Relaxed structures from a DFT study of the aqueous equilibrium [Pb(H2O)6]²⁺ + HPO4²⁻ ⇌ [Pb(HPO4)(H2O)3] + 3 H2O; ligand, in any protonation state: phosphate

They can include metastable forms and fragments. Learned potentials proposed many of the starting structures.

A dissolved species with 12 outer waters (25 H, 16 O and 1 P atoms, charge -2, singlet), relaxed in B3LYP-D4 in a continuum of water:
42
pbc="F F F"
O 1.02 -0.672 1.912
P 0.523 -0.061 0.505
O 1.178 -0.866 -0.623
O 0.984 1.395 0.525
O -1.008 -0.187 0.474
H 0.795 -1.642 2.002
O -0.164 2.691 -1.654
H -1.028 2.229 -1.688
H 0.25 2.328 -0.836
O -0.335 -2.652 -2.08
H -0.767 -2.042 -2.719
H 0.226 -2.038 -1.545
O -0.395 2.936 2.291
H 0.147 2.422 1.64
H -1.194 2.372 2.402
O 1.024 2.848 4.629
H 0.863 3.697 5.066
H 0.499 2.894 3.789
O -1.261 -0.534 -3.705
H -1.781 -0.063 -3.015
H -0.363 -0.144 -3.603
O -1.801 -2.786 0.309
H -1.417 -2.933 -0.585
H -1.615 -1.822 0.441
O -2.342 0.886 -1.567
H -1.892 0.462 -0.783
H -3.261 1.034 -1.304
O -2.488 1.064 2.324
H -1.949 0.545 1.665
H -2.481 0.528 3.131
O 0.438 -3.31 1.899
H -0.388 -3.244 1.363
H 1.148 -3.463 1.233
O 2.455 -3.172 -0.014
H 2.363 -3.733 -0.798
H 2.041 -2.306 -0.27
O 1.228 0.591 -2.972
H 0.792 1.411 -2.648
H 1.268 0.03 -2.159
O 3.247 1.948 -0.908
H 2.459 1.748 -0.343
H 2.982 1.612 -1.779

A dissolved species (9 H, 8 O, 1 P and 1 Pb atoms, singlet), relaxed in B3LYP-D4 in a continuum of water:
19
pbc="F F F"
Pb -0.758 -1.018 1.351
O 0.326 0.979 0.753
P 0.381 1.555 -0.682
O 1.481 0.531 -1.366
O 0.916 2.955 -0.752
O -0.947 1.318 -1.401
O 1.381 -1.814 0.125
O -1.452 -1.291 -1.112
O 1.325 -0.107 3.028
O -2.664 0.783 0.745
H -3.475 0.346 0.443
H 2.107 -0.668 2.904
H -0.798 -1.832 -1.582
H 1.215 -2.611 -0.403
H -2.227 1.116 -0.077
H 1.525 -1.091 -0.53
H -1.293 -0.352 -1.418
H 1.596 0.659 -2.321
H 1.361 0.542 2.295

A dissolved species (3 H, 5 O, 1 P and 1 Pb atoms, singlet), relaxed in B3LYP-D4 in a continuum of water:
10
pbc="F F F"
Pb -1.6 0.567 1.639
O 0.664 -0.211 1.631
P 1.107 0.61 0.399
O -0.043 1.621 0.157
O 0.987 -0.511 -0.797
O 2.487 1.181 0.409
O -1.708 -1.122 -0.218
H -0.83 -1.082 -0.66
H 1.291 -0.187 -1.662
H -2.355 -0.866 -0.897

A dissolved species (7 H, 7 O, 1 P and 1 Pb atoms, singlet), relaxed in B3LYP-D4 in a continuum of water:
16
pbc="F F F"
Pb 0.132 0.637 -2.03
O 1.408 -0.499 -0.467
P 0.973 -0.526 1.024
O 1.916 -1.622 1.759
O -0.482 -0.983 1.118
O 1.279 0.787 1.71
O 1.068 2.469 -0.436
O -1.044 -1.686 -1.526
O -1.669 1.028 -0.272
H -0.95 -1.633 -0.543
H -2.527 0.762 -0.64
H 0.404 3.157 -0.272
H -2 -1.659 -1.693
H 1.167 1.982 0.429
H 1.757 -2.531 1.455
H -1.433 0.317 0.384

A dissolved species (7 H, 7 O, 1 P and 1 Pb atoms, singlet), relaxed in B3LYP-D4 in a continuum of water:
16
pbc="F F F"
Pb 1.961 0.667 -0.579
O 0.019 1.493 0.379
P -1.25 0.601 0.45
O -1.924 0.496 -0.901
O -0.898 -0.733 1.106
O -2.311 1.384 1.395
O 0.239 0.814 -2.52
O 1.774 -0.297 1.892
O 0.939 -1.632 -0.651
H 0.324 0.075 -3.143
H 2.243 -1.14 2.001
H 0.17 -1.519 -0.025
H 0.547 -1.808 -1.522
H -2.019 1.457 2.319
H 0.816 -0.535 1.854
H -0.632 0.675 -2.053

A dissolved species (11 H, 9 O, 1 P and 1 Pb atoms, singlet), relaxed in B3LYP-D4 in a continuum of water:
22
pbc="F F F"
Pb 0.515 1.393 0.031
O -1.048 -0.32 -0.078
P -0.667 -1.809 0.113
O 0.474 -2.179 -0.835
O -0.428 -2.146 1.568
O -1.982 -2.669 -0.305
O 0.756 0.038 -2.435
O 2.46 -0.535 0.117
O 0.304 0.274 2.572
O -1.078 2.122 -1.987
O -1.4 2.295 1.661
H 1.892 -1.277 -0.21
H 1.131 0.219 3.074
H -0.837 2.99 -2.349
H -1.239 3.204 1.959
H 1.644 0.059 -2.822
H -2.206 -2.586 -1.246
H 0.672 -0.851 -2.002
H 2.66 -0.758 1.039
H -0.632 1.472 -2.565
H -1.058 1.725 2.378
H 0.069 -0.661 2.324

A dissolved species (7 H, 7 O, 1 P and 1 Pb atoms, singlet), relaxed in B3LYP-D4 in a continuum of water:
16
pbc="F F F"
Pb 0.109 1.864 -0.688
O -1.446 0.229 -0.21
P -1.222 -1.261 0.135
O -0.004 -1.457 1.031
O -2.472 -1.962 0.588
O -0.806 -1.852 -1.356
O 0.714 0.117 -2.509
O 1.693 0.419 0.526
O -0.543 2.441 1.801
H 1.099 -0.367 0.795
H 0.146 2.95 2.259
H 1.662 -0.091 -2.494
H -0.538 -2.786 -1.334
H 0.26 -0.704 -2.202
H 1.964 0.847 1.354
H -0.614 1.612 2.303

A dissolved species (9 H, 8 O, 1 P and 1 Pb atoms, singlet), relaxed in B3LYP-D4 in a continuum of water:
19
pbc="F F F"
Pb -0.494 1.525 0.74
O -1.093 -1.478 -1.16
P 0.132 -1.729 -0.287
O 0.157 -0.717 0.889
O 0.377 -3.142 0.156
O 1.389 -1.267 -1.257
O -2.742 -0.018 0.541
O -1.01 1.131 -1.802
O 1.722 1.49 -0.61
O 1.421 1.086 2.601
H 1.358 0.137 2.382
H -2.322 -0.646 -0.097
H -1.099 0.139 -1.754
H 1.747 0.559 -0.926
H -1.905 1.458 -1.984
H 2.227 -1.679 -0.989
H 2.467 1.564 0.008
H -3.434 0.433 0.033
H 1.101 1.157 3.514

A dissolved species (5 H, 6 O, 1 P and 1 Pb atoms, singlet), relaxed in B3LYP-D4 in a continuum of water:
13
pbc="F F F"
Pb 1.131 0.739 0.912
O 0.562 -0.298 -1.159
P -0.749 -0.965 -0.658
O -1.974 -0.06 -1.221
O -0.718 -0.76 0.882
O -1.003 -2.36 -1.131
O -0.943 2.279 -0.069
O 2.337 -1.498 1.393
H -1.847 0.872 -0.934
H -0.622 2.983 -0.656
H -1.432 2.739 0.633
H 3.285 -1.473 1.181
H 1.971 -2.197 0.826

A dissolved species (9 H, 8 O, 1 P and 1 Pb atoms, singlet), relaxed in B3LYP-D4 in a continuum of water:
19
pbc="F F F"
Pb -0.671 -1.129 1.191
O 1.499 2.135 0.904
P 1.341 1.181 -0.26
O 0.165 1.481 -1.189
O 2.721 1.314 -1.104
O 1.258 -0.293 0.217
O 0.258 0.704 2.864
O -1.893 1.077 0.55
O -1.009 -1.009 -1.543
O 0.267 -3.234 -0.335
H 2.721 0.793 -1.924
H -0.469 1.216 3.251
H 0.724 1.331 2.246
H -1.276 1.404 -0.157
H -2.714 0.848 0.085
H -1.934 -0.915 -1.819
H -0.615 -0.104 -1.621
H -0.092 -2.772 -1.116
H -0.283 -4.028 -0.239

A dissolved species (9 H, 8 O, 1 P and 1 Pb atoms, singlet), relaxed in B3LYP-D4 in a continuum of water:
19
pbc="F F F"
Pb -0.034 0.776 1.31
O 1.025 -1.246 0.669
P 0.639 -2.062 -0.587
O 1.71 -3.285 -0.695
O -0.757 -2.652 -0.442
O 0.863 -1.261 -1.86
O -1.917 2.731 0.629
O -0.054 1.101 -1.15
O 2.456 1.56 0.718
O -2.114 -0.664 0.699
H 1.623 -3.93 0.026
H -1.489 3.455 0.145
H -2.27 3.151 1.43
H -0.966 1.19 -1.47
H 0.294 0.238 -1.543
H 2.462 2.417 0.261
H 2.785 0.928 0.059
H -2.551 -0.964 1.511
H -1.707 -1.485 0.288

A dissolved species with 12 outer waters (31 H, 19 O, 1 P and 1 Pb atoms, singlet), relaxed in B3LYP-D4 in a continuum of water:
52
pbc="F F F"
Pb 0.269 1.034 -1.913
O 1.481 -0.401 -0.517
P 1.063 -0.752 0.933
O 1.91 -2.033 1.369
O -0.428 -1.085 0.964
O 1.479 0.372 1.877
O 1.153 2.529 0.067
O -0.926 -1.366 -1.821
O -1.65 1.145 -0.09
H -0.9 -1.449 -0.841
H -2.58 0.949 -0.361
H 0.421 3.08 0.424
H -1.885 -1.365 -2.076
H 1.32 1.861 0.776
H 1.708 -2.855 0.823
H -1.356 0.357 0.43
O 2.772 1.192 -2.908
H 2.824 1.795 -3.665
H 3.255 1.65 -2.166
O 4.15 0.904 1.504
H 3.197 0.701 1.684
H 4.568 0.037 1.387
O 1.005 -3.192 -2.605
H 0.275 -2.559 -2.413
H 1.813 -2.629 -2.627
O 3.808 2.481 -0.763
H 4.055 1.872 -0.027
H 2.908 2.768 -0.501
O -0.321 1.741 3.43
H -0.658 2.422 2.813
H 0.348 1.246 2.895
O -4.264 0.494 -0.536
H -4.419 0.229 0.412
H -4.895 1.205 -0.724
O -3.554 -1.265 -2.498
H -4.014 -2.111 -2.393
H -3.914 -0.682 -1.787
O 3.219 -1.536 -2.21
H 3.282 -0.744 -2.776
H 2.658 -1.195 -1.469
O -4.482 -0.152 2.066
H -4.951 -0.975 2.271
H -3.571 -0.267 2.453
O -1.996 -0.479 3.095
H -1.432 -0.809 2.351
H -1.543 0.362 3.336
O 1.42 -4.176 -0.095
H 1.235 -3.87 -1.024
H 0.612 -4.629 0.19
O -1.158 3.403 1.29
H -1.516 2.626 0.788
H -1.796 4.122 1.18

A dissolved species with 12 outer waters (27 H, 17 O, 1 P and 1 Pb atoms, singlet), relaxed in B3LYP-D4 in a continuum of water:
46
pbc="F F F"
Pb -2.24 -1.315 2.02
O 0.083 -2.051 1.922
P 0.522 -1.137 0.762
O -0.662 -0.137 0.572
O 0.528 -2.11 -0.512
O 1.859 -0.461 0.912
O -2.239 -2.892 -0.078
H -1.319 -2.853 -0.407
H 0.739 -1.66 -1.391
H -2.767 -2.414 -0.77
O 1.023 -0.799 -2.736
H 1.673 -0.138 -2.379
H 1.447 -1.258 -3.499
O 0.296 2.04 3.681
H 1.128 1.507 3.62
H 0.095 2.296 2.75
O 0.798 -1.717 4.532
H 0.636 -1.946 3.585
H 0.029 -1.147 4.725
O 2.456 0.325 3.481
H 2 -0.394 3.975
H 2.311 0.071 2.538
O -1.417 0.044 4.094
H -0.814 0.833 3.945
H -2.159 0.369 4.627
O -0.369 2.484 1.037
H -1.252 2.878 0.971
H -0.498 1.515 0.85
O -3.558 -1.39 -1.928
H -2.803 -0.764 -2.077
H -3.709 -1.819 -2.783
O 2.609 0.93 -1.378
H 2.407 0.475 -0.527
H 2.102 1.777 -1.333
O -0.975 2.814 -3.001
H -1.22 1.929 -2.633
H -1.735 3.386 -2.815
O -1.41 0.289 -2.026
H -0.631 -0.128 -2.459
H -1.189 0.209 -1.065
O 1.106 3.245 -1.2
H 0.621 3.043 -0.366
H 0.407 3.166 -1.89
O 2.192 -2.102 -4.865
H 2.157 -3.067 -4.771
H 1.743 -1.925 -5.707

A dissolved species with 12 outer waters (35 H, 21 O, 1 P and 1 Pb atoms, singlet), relaxed in B3LYP-D4 in a continuum of water:
58
pbc="F F F"
Pb -0.143 0.819 -1.054
O 1.156 -0.048 0.733
P 0.622 -0.122 2.196
O 1.645 -1.052 2.998
O -0.754 -0.793 2.197
O 0.645 1.244 2.852
O -0.588 2.682 0.857
O -1.147 -1.649 -0.334
O -3.297 0.116 1.682
H -1.066 -1.433 0.631
H -3.497 -0.29 0.811
H -1.562 2.782 1.018
H -2.11 -1.593 -0.531
H -0.209 2.271 1.674
H 1.544 -2.03 2.78
H -2.368 -0.153 1.883
O 1.266 -0.715 -2.57
H 1.833 -1.248 -1.949
H 1.865 -0.121 -3.089
O 1.934 2.314 -1.445
H 2.63 1.947 -0.832
H 1.727 3.2 -1.061
O 2.522 -2.03 -0.583
H 1.934 -2.813 -0.516
H 2.088 -1.372 0.01
O 2.77 1.21 -3.804
H 2.498 1.807 -3.069
H 2.356 1.576 -4.6
O 1.196 -3.625 2.508
H 0.316 -3.606 2.953
H 0.975 -3.753 1.557
O 2.638 3.083 2.299
H 2.225 3.681 1.644
H 1.926 2.434 2.526
O -3.257 2.786 1.325
H -3.34 1.8 1.446
H -3.773 2.989 0.529
O 0.458 -3.834 -0.181
H -0.236 -3.143 -0.331
H 0.145 -4.64 -0.616
O -1.27 -3.015 3.622
H -1.144 -2.169 3.115
H -2.038 -3.443 3.215
O 3.558 1.234 0.423
H 3.436 1.936 1.104
H 2.776 0.656 0.587
O 1.283 4.448 0.143
H 1.026 5.369 -0.009
H 0.459 3.964 0.411
O -0.992 -1.683 -3.778
H -0.828 -1.782 -4.727
H -0.131 -1.387 -3.395
O -3.002 0.07 -3.185
H -2.239 -0.514 -3.43
H -2.622 0.955 -3.075
O -3.777 -1.04 -0.84
H -3.582 -0.597 -1.708
H -4.483 -1.681 -1.015
